Relaxed structures: P-6m2 NbN(10-10) on I41/amd ScVO4(110)

10 cells of NbN(10-10) on 3 of ScVO4(110), with [1-210] along [001]; the film is strained by +3.8% and +0.1% in the plane and −1.0% along its normal. The learned potential PET-MAD placed the film on the substrate, for up to three pairs of terminations. DFT then relaxed up to 6 Å on each side of the interface, with the rest of the substrate held and the rest of the film rigid, and the same atoms of each slab alone.

The interface (50 N, 50 Nb, 96 O, 24 Sc and 24 V atoms), relaxed in r2SCAN+rVV10:
244
Lattice="3.2922 5.1561 0 -13.7592 5.1561 0 0 0 44.8" pbc="T T F"
O -1.333 1.105 7.037
O -6.718 4.062 7.034
O -1.034 4.062 7.034
O -9.409 6.261 7.037
O -3.725 6.261 7.037
O -9.11 9.218 7.034
V -6.876 2.584 7.872
V -1.192 2.584 7.872
V -9.268 7.74 7.872
Sc -10.915 5.165 8.129
Sc -5.231 5.165 8.129
Sc 0.453 5.165 8.129
O -2.611 2.284 8.841
O -10.687 7.44 8.841
O -5.003 7.44 8.841
O -5.472 2.877 8.858
O 0.211 2.877 8.858
O -7.864 8.033 8.858
O -9.465 4.738 9.494
O -3.781 4.738 9.494
O 1.903 4.738 9.494
O -12.368 5.58 9.492
O -6.685 5.58 9.492
O -1.001 5.58 9.492
Sc -4.035 2.58 10.341
Sc 1.649 2.58 10.341
Sc -6.427 7.736 10.341
V 0.002 0.001 10.397
V -8.073 5.157 10.397
V -2.39 5.157 10.397
O -0.193 1.397 11.324
O -7.876 3.754 11.314
O -2.193 3.754 11.314
O -8.269 6.553 11.324
O -2.585 6.553 11.324
O -10.268 8.91 11.314
O -3.025 1.418 11.853
O -5.047 3.737 11.856
O 0.637 3.737 11.856
O -11.101 6.574 11.853
O -5.417 6.574 11.853
O -7.439 8.893 11.856
Sc -6.88 2.578 12.781
Sc -1.196 2.578 12.781
V -10.917 5.156 12.781
V -5.234 5.156 12.781
V 0.45 5.156 12.781
Sc -9.271 7.734 12.781
O -12.285 4.733 13.707
O -6.602 4.733 13.707
O -0.918 4.733 13.707
O -9.549 5.579 13.707
O -3.865 5.579 13.707
O 1.818 5.579 13.707
O -5.406 2.155 14.251
O 0.278 2.155 14.251
O -2.67 3.001 14.251
O -7.797 7.311 14.251
O -10.745 8.157 14.251
O -5.061 8.157 14.251
Sc 0 0 15.176
V -4.038 2.578 15.176
V 1.646 2.578 15.176
Sc -8.075 5.156 15.176
Sc -2.392 5.156 15.176
V -6.429 7.734 15.176
O -9.913 3.997 16.102
O -4.229 3.997 16.102
O 1.454 3.997 16.102
O -11.921 6.315 16.102
O -6.237 6.315 16.102
O -0.554 6.315 16.102
O -1.004 1.159 16.646
O -7.071 3.997 16.646
O -1.388 3.997 16.646
O -9.079 6.315 16.646
O -3.396 6.315 16.646
O -9.463 9.153 16.646
V -6.88 2.578 17.572
V -1.196 2.578 17.572
Sc -10.917 5.156 17.572
Sc -5.234 5.156 17.572
Sc 0.45 5.156 17.572
V -9.271 7.734 17.572
O -2.564 2.155 18.497
O -5.512 3.001 18.497
O 0.172 3.001 18.497
O -10.639 7.311 18.497
O -4.955 7.311 18.497
O -7.903 8.157 18.497
O -9.443 4.733 19.042
O -3.76 4.733 19.042
O 1.924 4.733 19.042
O -12.391 5.579 19.042
O -6.707 5.579 19.042
O -1.024 5.579 19.042
V 0 0 19.967
Sc -4.038 2.578 19.967
Sc 1.646 2.578 19.967
V -8.075 5.156 19.967
V -2.392 5.156 19.967
Sc -6.429 7.734 19.967
O -2.548 6.612 20.838
O -10.282 8.872 20.842
O -0.187 1.417 20.915
O -7.888 3.715 20.875
O -2.187 3.744 20.922
O -8.253 6.582 20.886
O -5.454 6.37 21.218
O -11.071 6.575 21.34
O -7.422 8.901 21.383
O -3.051 1.4 21.508
O 0.75 3.724 21.547
O -5.009 3.69 21.561
V -10.91 5.178 22.263
Sc -9.26 7.788 22.29
Sc -6.769 2.6 22.365
V -5.238 5.186 22.371
V 0.525 5.162 22.436
Sc -1.201 2.616 22.478
O -12.372 4.804 23.023
O -3.721 5.654 23.062
O -9.512 5.613 23.156
O -1.389 0.569 23.299
O -0.872 4.639 23.292
O -6.68 4.759 23.258
O -5.31 7.649 23.414
O -10.573 8.088 23.893
O -7.924 7.684 23.96
O -5.54 2.279 24.144
O -2.631 3.067 24.112
O 0.43 2.055 24.439
Sc -8.144 5.591 24.626
Sc -13.572 5.101 24.684
Sc -2.394 5.275 24.655
V -6.348 7.805 24.685
V -4.082 2.725 25.01
V -11.736 7.528 25.042
O -11.313 5.817 25.313
O -4.303 4.506 25.381
O -0.536 6.136 25.445
O -8.707 3.915 25.48
O 1.865 4.188 25.536
O -6.444 6.293 25.485
N -8.922 6.024 26.942
N -4.116 2.787 27.021
N -2.471 5.377 26.987
N -11.429 7.486 27.032
N -7.38 8.465 27.009
N -9.783 10.039 26.973
N -1.668 1.339 27.143
N -0.146 3.79 27.175
N -6.537 4.289 27.181
N -4.796 6.967 27.217
Nb -4.503 4.873 27.5
Nb -11.018 5.411 27.49
Nb -0.45 5.891 27.546
Nb -8.558 3.856 27.595
Nb 1.951 4.378 27.587
Nb -6.908 6.442 27.622
Nb -9.324 7.994 27.641
Nb 0.271 1.792 27.688
Nb -6.177 2.316 27.696
Nb -2.064 3.322 27.697
N -9.789 4.639 29.321
N -12.214 6.168 29.347
N -0.889 2.557 29.444
N -7.366 3.086 29.447
N -3.32 4.116 29.358
N 0.762 5.139 29.379
N -5.745 5.673 29.399
N -1.654 6.681 29.367
N -8.149 7.21 29.373
N -10.576 8.756 29.36
Nb -0.495 0.495 30.208
Nb -2.927 2.039 30.206
Nb 1.158 3.086 30.203
Nb -5.336 3.606 30.207
Nb -1.272 4.632 30.21
Nb -7.763 5.149 30.198
Nb -3.699 6.169 30.21
Nb -10.189 6.683 30.171
Nb -6.117 7.727 30.197
Nb -8.532 9.277 30.175
N -1.705 1.278 31.887
N -4.128 2.825 31.887
N -0.059 3.856 31.887
N -6.55 4.372 31.887
N -13.042 4.887 31.887
N -2.482 5.403 31.887
N -8.973 5.918 31.887
N -4.904 6.95 31.887
N -11.396 7.465 31.887
N -7.327 8.496 31.887
Nb 0.327 1.792 32.721
Nb -2.096 3.339 32.721
Nb -8.587 3.855 32.721
Nb 1.973 4.37 32.721
Nb -4.518 4.886 32.721
Nb -11.01 5.402 32.721
Nb -0.45 5.917 32.721
Nb -6.941 6.433 32.721
Nb -2.872 7.464 32.721
Nb -9.364 7.98 32.721
N -0.884 2.567 34.411
N -7.375 3.083 34.411
N -3.307 4.114 34.411
N -9.798 4.63 34.411
N 0.762 5.145 34.411
N -5.729 5.661 34.411
N -12.221 6.176 34.411
N -1.661 6.692 34.411
N -8.152 7.208 34.411
N -10.575 8.755 34.411
Nb -0.495 0.504 35.257
Nb -2.918 2.05 35.257
Nb 1.151 3.082 35.257
Nb -5.341 3.597 35.257
Nb -1.272 4.629 35.257
Nb -7.763 5.144 35.257
Nb -3.694 6.175 35.257
Nb -10.186 6.691 35.257
Nb -6.117 7.722 35.257
Nb -8.54 9.269 35.257
N -1.707 1.276 36.957
N -4.129 2.823 36.957
N -0.06 3.855 36.957
N -6.552 4.37 36.957
N -2.483 5.401 36.957
N -8.974 5.917 36.957
N -4.906 6.948 36.957
N -11.397 7.464 36.957
N -7.328 8.495 36.957
N -9.751 10.042 36.957
Nb 0.327 1.794 37.718
Nb -2.096 3.34 37.718
Nb -8.587 3.856 37.718
Nb 1.973 4.372 37.718
Nb -4.519 4.887 37.718
Nb -11.01 5.403 37.718
Nb -0.45 5.918 37.718
Nb -6.941 6.434 37.718
Nb -2.873 7.465 37.718
Nb -9.364 7.981 37.718

The strained slab of P-6m2 NbN(10-10) alone (50 N and 50 Nb atoms), relaxed in r2SCAN+rVV10:
100
Lattice="3.2922 5.1561 0 -13.7592 5.1561 0 0 0 24" pbc="T T F"
N -1.701 1.291 6.707
N -4.124 2.838 6.707
N -0.055 3.869 6.707
N -6.546 4.385 6.707
N -13.038 4.9 6.707
N -2.478 5.416 6.707
N -8.969 5.931 6.707
N -4.9 6.963 6.707
N -11.392 7.478 6.707
N -7.323 8.509 6.707
Nb 0.333 1.807 7.267
Nb -6.158 2.322 7.267
Nb -2.089 3.354 7.267
Nb -8.581 3.869 7.267
Nb 1.979 4.385 7.267
Nb -4.512 4.9 7.267
Nb -11.003 5.416 7.267
Nb -0.443 5.932 7.267
Nb -6.935 6.447 7.267
Nb -9.357 7.994 7.267
N -0.878 2.58 9.024
N -7.369 3.096 9.024
N -3.301 4.127 9.024
N -9.792 4.643 9.024
N 0.768 5.158 9.024
N -5.723 5.674 9.024
N -12.215 6.189 9.024
N -1.655 6.705 9.024
N -8.146 7.221 9.024
N -10.569 8.768 9.024
Nb -0.49 0.518 9.84
Nb -2.913 2.064 9.84
Nb 1.156 3.096 9.84
Nb -5.335 3.611 9.84
Nb -1.266 4.643 9.84
Nb -7.758 5.158 9.84
Nb -3.689 6.189 9.84
Nb -10.18 6.705 9.84
Nb -6.112 7.736 9.84
Nb -8.534 9.283 9.84
N -1.7 1.291 11.531
N -4.123 2.838 11.531
N -0.054 3.869 11.531
N -6.546 4.385 11.531
N -13.037 4.901 11.531
N -2.477 5.416 11.531
N -8.968 5.932 11.531
N -4.899 6.963 11.531
N -11.391 7.479 11.531
N -7.322 8.51 11.531
Nb 0.332 1.806 12.364
Nb -6.16 2.322 12.364
Nb -2.091 3.353 12.364
Nb -8.582 3.868 12.364
Nb 1.978 4.384 12.364
Nb -4.514 4.9 12.364
Nb -11.005 5.415 12.364
Nb -0.445 5.931 12.364
Nb -6.936 6.447 12.364
Nb -9.359 7.993 12.364
N -0.88 2.581 14.054
N -7.371 3.096 14.054
N -3.302 4.128 14.054
N -9.793 4.643 14.054
N 0.767 5.159 14.054
N -5.725 5.674 14.054
N -12.216 6.19 14.054
N -1.656 6.706 14.054
N -8.147 7.221 14.054
N -10.57 8.768 14.054
Nb -0.491 0.517 14.901
Nb -2.913 2.064 14.901
Nb 1.156 3.095 14.901
Nb -5.336 3.611 14.901
Nb -1.267 4.642 14.901
Nb -7.759 5.158 14.901
Nb -3.69 6.189 14.901
Nb -10.181 6.705 14.901
Nb -6.112 7.736 14.901
Nb -8.535 9.283 14.901
N -1.702 1.29 16.601
N -4.125 2.837 16.601
N -0.056 3.868 16.601
N -6.547 4.384 16.601
N -13.038 4.899 16.601
N -2.478 5.415 16.601
N -8.97 5.931 16.601
N -4.901 6.962 16.601
N -11.392 7.478 16.601
N -7.324 8.509 16.601
Nb 0.331 1.807 17.362
Nb -6.16 2.323 17.362
Nb -2.091 3.354 17.362
Nb -8.583 3.87 17.362
Nb 1.977 4.385 17.362
Nb -4.514 4.901 17.362
Nb -11.005 5.416 17.362
Nb -0.445 5.932 17.362
Nb -6.937 6.448 17.362
Nb -9.359 7.994 17.362
